Relaxed structures: F-43m CdTe(111)B on P-421m BaTe3(100)

4 cells of CdTe(111)B on 2 of BaTe3(100), with [1-10] along [001]; the film is strained by −0.3% and −4.1% in the plane and +1.9% along its normal. The learned potential PET-MAD placed the film on the substrate, for up to three pairs of terminations. DFT then relaxed up to 6 Å on each side of the interface, with the rest of the substrate held and the rest of the film rigid, and the same atoms of each slab alone.

The strained slab of F-43m CdTe(111)B alone (24 Cd and 24 Te atoms), relaxed in r2SCAN+rVV10:
48
Lattice="-8.8528 0 0 -4.4264 -7.9709 0 0 0 33.6" pbc="T T F"
Cd -11.262 -4.873 6.736
Te -6.596 -7.753 7.318
Te -11.035 -7.576 7.365
Te -8.825 -3.775 7.44
Te -4.617 -3.632 7.721
Cd -8.674 -6.445 8.6
Cd -4.59 -6.413 8.65
Cd -2.229 -2.216 8.638
Cd -6.915 -2.095 8.651
Te -8.83 -6.292 11.418
Te -6.629 -2.293 11.411
Te -4.405 -6.295 11.452
Te -2.188 -2.305 11.451
Cd -11.047 -4.911 12.443
Cd -6.621 -4.911 12.443
Cd -8.834 -0.926 12.443
Cd -4.407 -0.926 12.443
Te -11.047 -4.955 15.261
Te -6.621 -4.955 15.261
Te -8.834 -0.97 15.261
Te -4.407 -0.97 15.261
Cd -11.047 -7.568 16.284
Cd -6.621 -7.568 16.284
Cd -8.834 -3.583 16.284
Cd -4.407 -3.583 16.284
Te -11.047 -7.612 19.102
Te -6.621 -7.612 19.102
Te -8.834 -3.626 19.102
Te -4.407 -3.626 19.102
Cd -8.834 -6.24 20.125
Cd -4.407 -6.24 20.125
Cd -6.621 -2.254 20.125
Cd -2.194 -2.254 20.125
Te -8.834 -6.283 22.943
Te -4.407 -6.283 22.943
Te -6.621 -2.298 22.943
Te -2.194 -2.298 22.943
Cd -11.059 -4.902 23.989
Cd -6.606 -4.902 23.988
Cd -8.832 -0.924 23.952
Cd -4.406 -0.941 23.995
Cd -10.826 -7.357 26.843
Cd -6.813 -7.364 26.843
Te -11.368 -4.697 26.802
Te -6.303 -4.696 26.799
Cd -8.838 -3.712 26.838
Te -4.399 -1.222 26.817
Te -8.821 -0.872 26.788

The interface (12 Ba, 24 Cd and 60 Te atoms), relaxed in r2SCAN+rVV10:
96
Lattice="-8.8528 0 0 -4.4264 -7.9709 0 0 0 60.48" pbc="T T F"
Te -11.101 -5.989 6.597
Te -6.675 -5.989 6.597
Te -9.348 -7.631 8.034
Te -4.922 -7.631 8.034
Ba -8.849 -3.997 8.597
Ba -4.422 -3.997 8.597
Te -6.599 -1.398 9.657
Te -2.173 -1.398 9.657
Te -11.057 -5.613 10.723
Te -6.63 -5.613 10.723
Te -8.316 -3.985 12.272
Te -3.889 -3.985 12.272
Ba -4.426 0 12.272
Ba 0 0 12.272
Te -6.655 -2.385 13.873
Te -2.229 -2.385 13.873
Te -11.05 -6.37 14.657
Te -6.624 -6.37 14.657
Ba -8.853 -3.985 16.258
Ba -4.426 -3.985 16.258
Te -4.964 0 16.258
Te -0.537 0 16.258
Te -6.624 -1.601 17.858
Te -2.197 -1.601 17.858
Te -11.082 -5.586 18.642
Te -6.655 -5.586 18.642
Te -8.316 -3.985 20.243
Te -3.889 -3.985 20.243
Ba -4.426 0 20.243
Ba 0 0 20.243
Te -6.655 -2.385 21.844
Te -2.229 -2.385 21.844
Te -11.05 -6.37 22.628
Te -6.624 -6.37 22.628
Ba -8.853 -3.985 24.228
Ba -4.426 -3.985 24.228
Te -4.964 0 24.228
Te -0.537 0 24.228
Te -2.223 -1.606 25.839
Te -6.565 -1.593 25.965
Te -6.64 -5.628 26.427
Te -11.247 -5.614 26.537
Te -4.386 -4.185 27.88
Ba -8.86 -7.378 28.125
Ba -8.818 -0.061 28.124
Te -7.753 -3.846 28.318
Te -2.721 -2.213 29.193
Te -6.105 -6.586 31.012
Te -10.547 -6.507 31.097
Te -8.199 -2.349 31.201
Te -3.68 -2.518 31.794
Cd -6.115 -3.99 32.023
Cd -10.141 -4.008 32.329
Cd -12.76 -7.747 32.377
Cd -8.318 -7.669 32.367
Te -5.892 -3.874 34.938
Te -10.29 -3.917 35.145
Te -12.587 -7.84 35.153
Te -8.161 -7.834 35.158
Cd -8.029 -5.213 36.138
Cd -3.721 -5.206 36.11
Cd -5.944 -1.31 36.094
Cd -1.513 -1.288 36.097
Te -8.146 -5.28 38.926
Te -3.719 -5.28 38.926
Te -5.933 -1.295 38.926
Te -1.506 -1.295 38.926
Cd -10.359 -6.652 39.949
Cd -5.933 -6.652 39.949
Cd -8.146 -2.667 39.949
Cd -3.719 -2.667 39.949
Te -10.359 -6.609 42.767
Te -5.933 -6.609 42.767
Te -8.146 -2.623 42.767
Te -3.719 -2.623 42.767
Cd -10.359 -3.995 43.79
Cd -5.933 -3.995 43.79
Cd -8.146 -0.01 43.79
Cd -3.719 -0.01 43.79
Te -12.572 -7.937 46.608
Te -8.146 -7.937 46.608
Te -10.359 -3.952 46.608
Te -5.933 -3.952 46.608
Cd -8.146 -5.324 47.631
Cd -3.719 -5.324 47.631
Cd -5.933 -1.338 47.631
Cd -1.506 -1.338 47.631
Te -1.714 -1.443 50.309
Te -3.826 -5.601 50.458
Te -6.212 -1.351 50.457
Cd -3.969 -2.893 50.65
Cd -10.124 -6.629 50.847
Te -7.846 -5.152 50.811
Cd -5.894 -7.079 51.943
Cd -8.487 -2.478 51.943
Te -9.05 -0.598 53.902

The strained slab of F-43m CdTe(111)B alone (24 Cd and 24 Te atoms), relaxed in r2SCAN+rVV10:
48
Lattice="-8.8528 0 0 -4.4264 -7.9709 0 0 0 36" pbc="T T F"
Te -10.278 -6.495 6.568
Te -6.016 -6.505 6.564
Te -3.711 -2.408 6.596
Cd -8.147 -7.834 7.838
Cd -5.456 -4.134 7.839
Cd -12.572 -7.228 7.877
Cd -10.823 -4.129 7.854
Te -12.565 -7.876 10.611
Te -8.141 -7.858 10.648
Te -10.331 -3.866 10.615
Te -5.94 -3.868 10.606
Cd -8.131 -5.266 11.645
Cd -3.707 -5.245 11.642
Cd -5.906 -1.258 11.642
Cd -1.517 -1.253 11.642
Te -8.136 -5.296 14.457
Te -3.709 -5.296 14.457
Te -5.922 -1.31 14.457
Te -1.496 -1.31 14.457
Cd -10.349 -6.668 15.48
Cd -5.922 -6.668 15.48
Cd -8.136 -2.682 15.48
Cd -3.709 -2.682 15.48
Te -10.349 -6.624 18.298
Te -5.922 -6.624 18.298
Te -8.136 -2.639 18.298
Te -3.709 -2.639 18.298
Cd -10.349 -4.011 19.321
Cd -5.922 -4.011 19.321
Cd -8.136 -0.025 19.321
Cd -3.709 -0.025 19.321
Te -12.562 -7.953 22.139
Te -8.136 -7.953 22.139
Te -10.349 -3.967 22.139
Te -5.922 -3.967 22.139
Cd -8.135 -5.339 23.162
Cd -3.709 -5.339 23.162
Cd -5.922 -1.354 23.162
Cd -1.496 -1.354 23.162
Te -1.704 -1.458 25.84
Te -3.816 -5.616 25.989
Te -6.202 -1.367 25.988
Cd -3.958 -2.909 26.181
Te -7.836 -5.168 26.341
Cd -10.114 -6.644 26.378
Cd -5.884 -7.094 27.474
Cd -8.477 -2.494 27.474
Te -9.04 -0.613 29.433
